Relaxed structures from a DFT study of Si substituting for Cu at the (101)[010] symmetric tilt grain boundary in θ-CuAl2

They can include metastable forms and reference structures, such as a clean host or a free molecule. Learned potentials proposed many of the starting structures, and made any amorphous part.

A periodic cell (Al112Cu55Si), relaxed in r2SCAN with the first 28 atoms held:
168
Lattice="9.0021 -3.8423 0 6.0014 7.6847 0 0 0 26.5595" pbc="T T T"
Cu 6.043 -1.487 0
Al 4.078 0.1 0
Al 10.079 0.101 0
Al 1.006 0.968 0
Al 7.007 0.969 0
Cu 3.042 2.355 0
Cu 9.043 2.356 0
Al 7.079 3.943 0
Al 13.08 3.943 0
Al 4.006 4.811 0
Al 10.007 4.811 0
Cu 6.042 6.198 0
Al 8.067 -1.391 1.569
Al 5.066 2.451 1.569
Al 11.068 2.452 1.569
Al 8.067 6.294 1.569
Cu 8.968 -3.787 1.955
Cu 5.968 0.055 1.955
Cu 11.969 0.055 1.955
Cu 8.968 3.897 1.955
Cu 8.968 -3.787 24.604
Cu 5.968 0.055 24.604
Cu 11.969 0.055 24.604
Cu 8.968 3.897 24.604
Al 8.067 -1.391 24.991
Al 5.066 2.451 24.991
Al 11.068 2.452 24.991
Al 8.067 6.294 24.991
Al 2.099 1.589 2.366
Al 8.102 1.588 2.368
Al 5.101 5.429 2.365
Al 11.102 5.431 2.366
Al 3.967 0.082 3.503
Al 9.968 0.079 3.505
Al 6.967 3.924 3.505
Al 12.969 3.921 3.506
Cu 9.002 -2.256 3.814
Cu 6.003 1.591 3.812
Cu 12.005 1.586 3.813
Cu 9.002 5.43 3.811
Al 6.961 -0.756 4.172
Al 3.961 3.082 4.174
Al 9.959 3.081 4.172
Al 6.959 6.925 4.174
Al 2.051 1.586 5.364
Al 8.049 1.589 5.366
Al 5.052 5.431 5.37
Al 11.05 5.429 5.362
Cu 3.003 -0.762 5.697
Cu 9.005 -0.762 5.701
Cu 6.005 3.084 5.701
Cu 12.006 3.077 5.699
Al 8.06 -3.109 6.039
Al 5.051 0.74 6.032
Al 11.054 0.735 6.041
Al 8.05 4.586 6.041
Al 6.956 -0.753 7.221
Al 3.969 3.09 7.229
Al 9.957 3.083 7.226
Al 6.965 6.93 7.249
Cu 3.012 0.741 7.569
Cu 9.009 0.746 7.574
Cu 6.011 4.594 7.58
Cu 12.014 4.583 7.567
Al 3.955 -1.61 7.903
Al 9.973 -1.605 7.897
Al 6.965 2.243 7.912
Al 12.975 2.244 7.918
Al 8.058 -3.084 9.107
Al 5.061 0.74 9.09
Al 11.054 0.745 9.098
Al 8.046 4.589 9.107
Cu 5.994 -1.595 9.44
Cu 3.04 2.245 9.44
Cu 9.009 2.234 9.47
Cu 6.005 6.103 9.491
Al 11.023 3.75 9.745
Al 2.037 -0.086 9.782
Al 8.026 -0.093 9.765
Al 5.054 3.759 9.774
Al 9.958 -1.562 10.811
Al 3.896 -1.599 10.909
Al 6.899 2.228 10.907
Al 12.883 2.252 10.911
Cu 6.046 -0.093 11.332
Cu 3.038 3.766 11.32
Cu 9.044 3.755 11.33
Cu 0.02 -0.003 11.388
Al 6.786 -2.566 11.639
Al 9.903 1.326 11.729
Al 3.937 1.353 11.677
Al 6.979 5.23 11.683
Si 8.922 -2.374 13.281
Al 11.087 -1.061 13.284
Al 5.032 -1.036 13.285
Al 2.015 -0.167 13.304
Al 7.856 -0.06 13.295
Cu 11.95 1.436 13.284
Cu 5.915 1.468 13.285
Al 7.962 2.875 13.282
Al 4.925 3.695 13.303
Al 10.914 3.668 13.292
Cu 8.986 5.277 13.285
Al 5.085 6.492 13.284
Al 9.902 1.323 14.839
Al 6.784 -2.57 14.931
Al 3.933 1.347 14.893
Al 6.972 5.222 14.886
Cu 6.043 -0.092 15.241
Cu 0.016 0.001 15.184
Cu 9.039 3.756 15.241
Cu 3.034 3.769 15.252
Al 3.895 -1.597 15.658
Al 6.899 2.231 15.656
Al 12.884 2.259 15.655
Al 9.957 -1.559 15.754
Al 2.037 -0.086 16.78
Al 8.024 -0.092 16.799
Al 5.054 3.762 16.787
Al 11.023 3.752 16.818
Cu 5.993 -1.594 17.128
Cu 3.04 2.247 17.128
Cu 9.01 2.235 17.096
Cu 6.005 6.106 17.077
Al 8.052 -3.082 17.461
Al 5.059 0.741 17.48
Al 11.054 0.751 17.473
Al 8.045 4.592 17.461
Al 12.978 2.251 18.647
Al 3.957 -1.611 18.663
Al 9.973 -1.602 18.669
Al 6.969 2.247 18.654
Cu 3.009 0.74 18.995
Cu 9.006 0.747 18.989
Cu 6.01 4.593 18.984
Cu 12.012 4.584 18.997
Al 6.959 -0.756 19.344
Al 3.967 3.094 19.339
Al 9.96 3.083 19.34
Al 6.965 6.928 19.319
Al 8.054 -3.11 20.524
Al 5.048 0.738 20.532
Al 11.048 0.741 20.524
Al 8.049 4.583 20.521
Cu 3.003 -0.763 20.867
Cu 9.005 -0.761 20.863
Cu 6.005 3.085 20.863
Cu 12.006 3.079 20.864
Al 2.046 1.581 21.2
Al 8.047 1.588 21.197
Al 5.048 5.431 21.192
Al 11.046 5.424 21.2
Al 6.961 -0.759 22.386
Al 3.961 3.084 22.385
Al 9.963 3.082 22.388
Al 6.96 6.923 22.388
Cu 9.001 -2.257 22.747
Cu 12.003 1.586 22.749
Cu 6.001 1.589 22.75
Cu 9.001 5.427 22.751
Al 3.965 0.077 23.063
Al 9.966 0.079 23.058
Al 6.964 3.923 23.06
Al 12.968 3.921 23.058
Al 2.099 1.585 24.195
Al 8.101 1.585 24.197
Al 5.1 5.428 24.197
Al 11.103 5.426 24.196

A periodic cell (Al112Cu55Si), relaxed in r2SCAN with the first 28 atoms held:
168
Lattice="9.0021 -3.8423 0 6.0014 7.6847 0 0 0 26.5595" pbc="T T T"
Cu 6.043 -1.487 0
Al 4.078 0.1 0
Al 10.079 0.101 0
Al 1.006 0.968 0
Al 7.007 0.969 0
Cu 3.042 2.355 0
Cu 9.043 2.356 0
Al 7.079 3.943 0
Al 13.08 3.943 0
Al 4.006 4.811 0
Al 10.007 4.811 0
Cu 6.042 6.198 0
Al 8.067 -1.391 1.569
Al 5.066 2.451 1.569
Al 11.068 2.452 1.569
Al 8.067 6.294 1.569
Cu 8.968 -3.787 1.955
Cu 5.968 0.055 1.955
Cu 11.969 0.055 1.955
Cu 8.968 3.897 1.955
Cu 8.968 -3.787 24.604
Cu 5.968 0.055 24.604
Cu 11.969 0.055 24.604
Cu 8.968 3.897 24.604
Al 8.067 -1.391 24.991
Al 5.066 2.451 24.991
Al 11.068 2.452 24.991
Al 8.067 6.294 24.991
Al 2.099 1.588 2.366
Al 8.105 1.586 2.366
Al 5.103 5.429 2.365
Al 11.102 5.43 2.366
Al 3.966 0.081 3.504
Al 9.971 0.083 3.509
Al 6.968 3.92 3.508
Al 12.972 3.923 3.502
Cu 9.007 -2.252 3.817
Cu 6.006 1.587 3.814
Cu 12.006 1.586 3.813
Cu 9.002 5.43 3.813
Al 6.968 -0.755 4.173
Al 3.959 3.081 4.174
Al 9.963 3.085 4.17
Al 6.961 6.926 4.173
Al 2.05 1.587 5.374
Al 8.057 1.594 5.38
Al 5.046 5.431 5.362
Al 11.054 5.431 5.357
Cu 3.007 -0.763 5.703
Cu 9.014 -0.751 5.705
Cu 6.005 3.078 5.703
Cu 12.007 3.086 5.692
Al 8.066 -3.101 6.031
Al 5.055 0.735 6.04
Al 11.054 0.751 6.05
Al 8.059 4.575 6.034
Al 6.983 -0.736 7.236
Al 3.958 3.084 7.232
Al 9.966 3.103 7.246
Al 6.961 6.932 7.234
Cu 12.042 4.608 7.549
Cu 3.012 0.74 7.583
Cu 9.022 0.764 7.597
Cu 6 4.59 7.567
Al 3.986 -1.61 7.905
Al 9.973 -1.586 7.919
Al 6.976 2.247 7.925
Al 12.97 2.24 7.901
Al 8.075 -3.094 9.1
Al 5.063 0.745 9.092
Al 11.059 0.761 9.123
Al 8.027 4.629 9.064
Cu 6.04 -1.594 9.46
Cu 3.017 2.247 9.468
Cu 9.02 2.294 9.523
Cu 6.008 6.082 9.471
Al 11.158 3.745 9.707
Al 2.015 -0.073 9.768
Al 8.067 -0.068 9.796
Al 5.041 3.758 9.764
Al 9.916 -1.606 10.92
Al 3.941 -1.498 10.857
Al 6.843 2.224 10.922
Al 12.915 2.227 10.929
Cu 6.051 -0.089 11.34
Cu 3.064 3.758 11.342
Si 9.126 3.791 11.337
Cu 6.037 7.614 11.338
Al 6.933 -2.497 11.715
Al 3.936 1.362 11.717
Al 6.848 5.194 11.725
Al 9.917 1.245 11.751
Cu 8.972 5.265 13.246
Cu 8.974 -2.378 13.287
Al 5.01 -1.024 13.288
Al 11.036 -1.034 13.292
Al 1.925 -0.152 13.266
Al 7.917 -0.139 13.299
Cu 5.947 1.449 13.293
Cu 11.946 1.461 13.285
Al 7.957 2.824 13.315
Al 13.971 2.883 13.298
Al 4.919 3.713 13.327
Al 11.018 3.722 13.59
Al 6.923 5.197 14.849
Al 6.995 -2.443 14.898
Al 3.924 1.342 14.869
Al 9.921 1.343 14.865
Cu 6.037 -0.075 15.246
Cu 3.03 3.765 15.249
Cu 9.016 3.761 15.246
Cu 6.065 7.599 15.242
Al 3.907 -1.608 15.663
Al 9.912 -1.608 15.659
Al 6.886 2.233 15.688
Al 12.91 2.235 15.659
Al 2.047 -0.104 16.799
Al 8.046 -0.105 16.796
Al 11.041 3.746 16.782
Al 5.029 3.753 16.796
Cu 6.011 -1.605 17.111
Cu 3.008 2.233 17.107
Cu 9.006 2.231 17.105
Cu 6.007 6.078 17.106
Al 8.052 -3.11 17.471
Al 5.047 0.738 17.471
Al 11.047 0.736 17.468
Al 8.046 4.582 17.462
Al 3.96 -1.608 18.654
Al 9.964 -1.61 18.658
Al 6.965 2.235 18.661
Al 12.962 2.231 18.656
Cu 3.004 0.739 18.992
Cu 9.007 0.736 18.99
Cu 6.006 4.581 18.988
Cu 12.004 4.578 18.988
Al 6.959 -0.762 19.334
Al 3.959 3.082 19.332
Al 9.961 3.078 19.327
Al 6.961 6.923 19.333
Al 8.047 -3.108 20.524
Al 5.047 0.736 20.524
Al 11.05 0.732 20.523
Al 8.05 4.575 20.521
Cu 3.001 -0.765 20.866
Cu 9.001 -0.765 20.865
Cu 6.002 3.079 20.863
Cu 12.002 3.077 20.864
Al 2.042 1.583 21.198
Al 8.045 1.583 21.196
Al 5.042 5.424 21.196
Al 11.046 5.424 21.195
Al 6.958 -0.762 22.385
Al 3.959 3.081 22.386
Al 9.958 3.08 22.386
Al 6.958 6.923 22.386
Cu 8.999 -2.257 22.75
Cu 5.999 1.586 22.749
Cu 11.999 1.585 22.749
Cu 9 5.426 22.748
Al 3.964 0.077 23.059
Al 9.964 0.077 23.06
Al 6.963 3.92 23.058
Al 12.965 3.92 23.059
Al 2.098 1.585 24.196
Al 8.1 1.586 24.195
Al 5.1 5.426 24.195
Al 11.101 5.427 24.196

A slab (Al112Cu55Si), relaxed in r2SCAN with the first 28 atoms held:
168
Lattice="9.0021 -3.8423 0 6.0014 7.6847 0 0 0 38.04" pbc="T T F"
Cu 5.957 0.001 16.125
Cu 11.958 0.001 16.125
Cu 8.958 3.843 16.125
Cu 14.96 3.843 16.125
Al 8.061 -1.443 16.526
Al 5.061 2.399 16.526
Al 11.062 2.399 16.526
Al 8.061 6.241 16.526
Cu 6.03 -1.553 18.077
Al 4.078 0.04 18.078
Al 10.079 0.041 18.078
Al 1.004 0.894 18.084
Al 7.005 0.895 18.084
Cu 3.03 2.289 18.077
Cu 9.031 2.29 18.077
Al 7.079 3.883 18.078
Al 13.08 3.883 18.078
Al 4.005 4.737 18.084
Al 10.006 4.737 18.084
Cu 6.03 6.132 18.077
Al 8.042 -1.456 19.645
Al 5.041 2.386 19.645
Al 11.043 2.386 19.645
Al 8.042 6.228 19.645
Cu 5.951 -0.002 20.035
Cu 11.953 -0.001 20.035
Cu 8.952 3.841 20.035
Cu 14.954 3.84 20.035
Al 7.316 -2.093 6.5
Al 4.314 1.75 6.5
Al 10.315 1.749 6.499
Al 7.314 5.592 6.5
Cu 5.969 -0.021 6.764
Cu 11.971 -0.021 6.762
Cu 8.97 3.821 6.763
Cu 14.971 3.821 6.762
Al 3.99 -1.563 7.147
Al 9.993 -1.563 7.145
Al 6.992 2.279 7.147
Al 12.993 2.279 7.144
Al 2.008 -0.074 8.305
Al 8.011 -0.075 8.306
Al 5.009 3.769 8.305
Al 11.011 3.767 8.305
Cu 5.997 -1.616 8.654
Cu 2.995 2.227 8.655
Cu 8.998 2.227 8.655
Cu 5.996 6.069 8.654
Al 8.015 -3.14 9.007
Al 5.014 0.703 9.008
Al 11.015 0.702 9.007
Al 8.014 4.545 9.007
Al 3.955 -1.64 10.18
Al 9.956 -1.64 10.18
Al 6.956 2.202 10.181
Al 12.956 2.202 10.18
Cu 2.979 0.694 10.529
Cu 8.98 0.694 10.53
Cu 5.979 4.537 10.529
Cu 11.981 4.537 10.529
Al 6.945 -0.799 10.856
Al 3.943 3.043 10.857
Al 9.945 3.043 10.857
Al 6.943 6.886 10.856
Al 8.026 -3.153 12.045
Al 5.026 0.689 12.046
Al 11.027 0.69 12.046
Al 8.026 4.531 12.045
Cu 2.982 -0.809 12.396
Cu 8.984 -0.809 12.398
Cu 5.983 3.033 12.397
Cu 11.985 3.033 12.396
Al 2.023 1.539 12.721
Al 8.025 1.54 12.722
Al 5.024 5.383 12.72
Al 11.026 5.382 12.721
Al 6.94 -0.812 13.909
Al 3.938 3.03 13.908
Al 9.94 3.03 13.909
Al 6.939 6.872 13.909
Cu 8.983 -2.308 14.271
Cu 5.981 1.534 14.271
Cu 11.983 1.535 14.271
Cu 8.983 5.377 14.27
Al 3.949 0.021 14.592
Al 9.951 0.022 14.592
Al 6.95 3.864 14.591
Al 12.952 3.864 14.591
Al 2.083 1.532 15.721
Al 8.084 1.532 15.72
Al 5.084 5.375 15.719
Al 11.085 5.375 15.719
Al 2.078 1.533 20.448
Al 8.079 1.534 20.451
Al 5.08 5.375 20.451
Al 11.079 5.374 20.452
Al 3.94 0.03 21.576
Al 9.947 0.026 21.576
Al 6.945 3.868 21.578
Al 12.946 3.866 21.573
Cu 8.979 -2.308 21.889
Cu 5.979 1.535 21.892
Cu 11.982 1.53 21.896
Cu 8.979 5.377 21.895
Al 9.94 3.031 22.247
Al 6.939 6.874 22.245
Al 6.936 -0.812 22.25
Al 3.938 3.028 22.252
Al 2.025 1.535 23.437
Al 8.029 1.537 23.433
Al 5.033 5.378 23.437
Al 11.026 5.374 23.432
Cu 2.978 -0.811 23.78
Cu 8.979 -0.812 23.77
Cu 5.981 3.029 23.778
Cu 11.981 3.023 23.773
Al 8.029 -3.159 24.112
Al 5.024 0.689 24.121
Al 11.028 0.68 24.123
Al 8.026 4.53 24.126
Al 6.943 -0.812 25.3
Al 3.947 3.034 25.314
Al 9.938 3.034 25.311
Al 6.936 6.88 25.322
Cu 2.974 0.692 25.647
Cu 8.979 0.689 25.64
Cu 5.981 4.539 25.644
Cu 11.984 4.522 25.63
Al 3.937 -1.663 25.982
Al 9.946 -1.649 25.977
Al 6.942 2.193 25.993
Al 12.952 2.189 25.993
Al 8.035 -3.14 27.161
Al 5.028 0.693 27.167
Al 11.032 0.695 27.165
Al 8.021 4.541 27.18
Cu 5.986 -1.653 27.477
Cu 2.999 2.198 27.512
Cu 8.997 2.188 27.512
Cu 5.992 6.047 27.531
Al 8.023 -0.154 27.843
Al 11.028 3.687 27.842
Al 2.023 -0.142 27.853
Al 5.029 3.698 27.854
Al 3.958 -1.656 29.003
Al 9.967 -1.607 29.018
Al 6.951 2.201 29.023
Al 12.965 2.203 29.024
Cu 5.985 -0.132 29.365
Cu 2.982 3.71 29.404
Cu 8.974 3.716 29.383
Cu 5.977 7.617 29.421
Al 6.906 -2.438 29.679
Al 4 1.418 29.735
Al 9.988 1.43 29.716
Al 6.95 5.26 29.748
Al 2.102 -0.132 30.764
Al 7.977 -0.018 30.836
Al 5 3.756 30.892
Al 10.959 3.792 30.908
Cu 6.013 1.457 31.284
Cu 12.012 1.481 31.277
Cu 9.006 5.3 31.277
Si 9.024 -2.41 31.41
Al 4.724 -0.656 31.528
Al 7.644 3.252 31.541
Al 13.558 3.267 31.523
Al 10.647 -0.494 31.556

A slab (Al112Cu55Si), relaxed in r2SCAN with the first 28 atoms held:
168
Lattice="9.0021 -3.8423 0 6.0014 7.6847 0 0 0 38.04" pbc="T T F"
Cu 5.957 0.001 16.125
Cu 11.958 0.001 16.125
Cu 8.958 3.843 16.125
Cu 14.96 3.843 16.125
Al 8.061 -1.443 16.526
Al 5.061 2.399 16.526
Al 11.062 2.399 16.526
Al 8.061 6.241 16.526
Cu 6.03 -1.553 18.077
Al 4.078 0.04 18.078
Al 10.079 0.041 18.078
Al 1.004 0.894 18.084
Al 7.005 0.895 18.084
Cu 3.03 2.289 18.077
Cu 9.031 2.29 18.077
Al 7.079 3.883 18.078
Al 13.08 3.883 18.078
Al 4.005 4.737 18.084
Al 10.006 4.737 18.084
Cu 6.03 6.132 18.077
Al 8.042 -1.456 19.645
Al 5.041 2.386 19.645
Al 11.043 2.386 19.645
Al 8.042 6.228 19.645
Cu 5.951 -0.002 20.035
Cu 11.953 -0.001 20.035
Cu 8.952 3.841 20.035
Cu 14.954 3.84 20.035
Al 10.405 1.779 6.397
Al 7.256 -2.185 6.467
Al 4.228 1.663 6.476
Al 7.312 5.572 6.494
Cu 5.956 -0.061 6.72
Cu 2.978 3.794 6.74
Cu 5.977 7.648 6.746
Cu 8.957 3.769 6.777
Al 6.936 2.23 7
Al 3.969 -1.583 7.149
Al 9.986 -1.589 7.132
Al 13.035 2.247 7.102
Al 7.97 -0.163 8.272
Al 1.999 -0.096 8.312
Al 5.031 3.723 8.288
Al 11.102 3.771 8.268
Cu 5.983 -1.628 8.647
Cu 3.007 2.198 8.645
Si 9.003 2.214 8.605
Cu 5.975 6.064 8.654
Al 8.018 -3.146 9.005
Al 5.007 0.678 8.982
Al 11.086 0.661 8.981
Al 7.982 4.603 9.026
Al 3.949 -1.647 10.179
Al 9.946 -1.632 10.161
Al 6.864 2.189 10.208
Al 12.943 2.204 10.179
Cu 2.969 0.686 10.528
Cu 8.979 0.745 10.471
Cu 5.967 4.523 10.525
Cu 11.973 4.536 10.53
Al 6.933 -0.779 10.843
Al 3.932 3.033 10.863
Al 9.959 3.079 10.912
Al 6.925 6.885 10.869
Al 8.025 -3.139 12.04
Al 11.027 0.699 12.023
Al 8.011 4.529 12.044
Al 5.014 0.682 12.051
Cu 2.977 -0.819 12.393
Cu 8.982 -0.791 12.368
Cu 5.966 3.036 12.414
Cu 11.997 3.034 12.406
Al 2.012 1.54 12.708
Al 8.03 1.552 12.711
Al 5.022 5.381 12.724
Al 11.027 5.384 12.727
Al 6.948 -0.808 13.901
Al 3.93 3.021 13.916
Al 9.946 3.028 13.922
Al 6.94 6.876 13.91
Cu 8.981 -2.3 14.264
Cu 5.984 1.531 14.274
Cu 11.984 1.533 14.272
Cu 8.979 5.372 14.27
Al 3.947 0.019 14.589
Al 9.951 0.027 14.573
Al 6.948 3.863 14.598
Al 12.955 3.87 14.592
Al 2.079 1.535 15.714
Al 8.089 1.529 15.722
Al 5.082 5.375 15.724
Al 11.082 5.376 15.72
Al 2.079 1.534 20.448
Al 8.081 1.534 20.448
Al 5.08 5.376 20.449
Al 11.082 5.375 20.449
Al 3.947 0.029 21.573
Al 9.948 0.03 21.574
Al 6.947 3.872 21.574
Al 12.949 3.872 21.574
Cu 8.986 -2.308 21.893
Cu 5.985 1.534 21.893
Cu 11.986 1.534 21.894
Cu 8.986 5.376 21.893
Al 6.947 -0.811 22.248
Al 3.945 3.031 22.249
Al 9.946 3.031 22.249
Al 6.946 6.874 22.249
Al 2.038 1.532 23.432
Al 8.04 1.533 23.433
Al 5.039 5.375 23.432
Al 11.041 5.375 23.431
Cu 2.992 -0.814 23.774
Cu 8.993 -0.813 23.774
Cu 5.992 3.028 23.774
Cu 11.994 3.028 23.774
Al 8.04 -3.156 24.12
Al 5.04 0.686 24.12
Al 11.041 0.686 24.12
Al 8.04 4.528 24.119
Al 6.955 -0.808 25.309
Al 3.954 3.034 25.31
Al 9.955 3.035 25.309
Al 6.955 6.876 25.309
Cu 2.993 0.69 25.637
Cu 8.995 0.69 25.637
Cu 5.994 4.532 25.637
Cu 11.995 4.533 25.637
Al 3.958 -1.653 25.985
Al 9.959 -1.653 25.985
Al 6.958 2.189 25.985
Al 12.96 2.189 25.986
Al 8.047 -3.146 27.165
Al 5.046 0.695 27.166
Al 11.047 0.695 27.166
Al 8.046 4.538 27.166
Cu 6.009 -1.655 27.505
Cu 3.008 2.187 27.505
Cu 9.01 2.187 27.505
Cu 6.009 6.029 27.505
Al 2.041 -0.156 27.848
Al 8.042 -0.155 27.848
Al 5.041 3.687 27.848
Al 11.042 3.688 27.848
Al 3.982 -1.654 29.032
Al 9.983 -1.654 29.032
Al 6.982 2.188 29.032
Al 12.984 2.188 29.031
Cu 5.997 -0.125 29.371
Cu 2.996 3.717 29.371
Cu 8.998 3.717 29.371
Cu 5.997 7.56 29.37
Al 6.98 -2.43 29.73
Al 3.98 1.412 29.731
Al 9.981 1.412 29.731
Al 6.98 5.255 29.73
Al 2.001 -0.081 30.883
Al 8.002 -0.081 30.883
Al 5.002 3.762 30.884
Al 11.003 3.761 30.884
Cu 9.025 -2.379 31.266
Cu 6.024 1.464 31.267
Cu 12.026 1.464 31.266
Cu 9.025 5.306 31.267
Al 4.68 -0.604 31.532
Al 10.681 -0.603 31.532
Al 7.68 3.24 31.532
Al 13.684 3.238 31.53
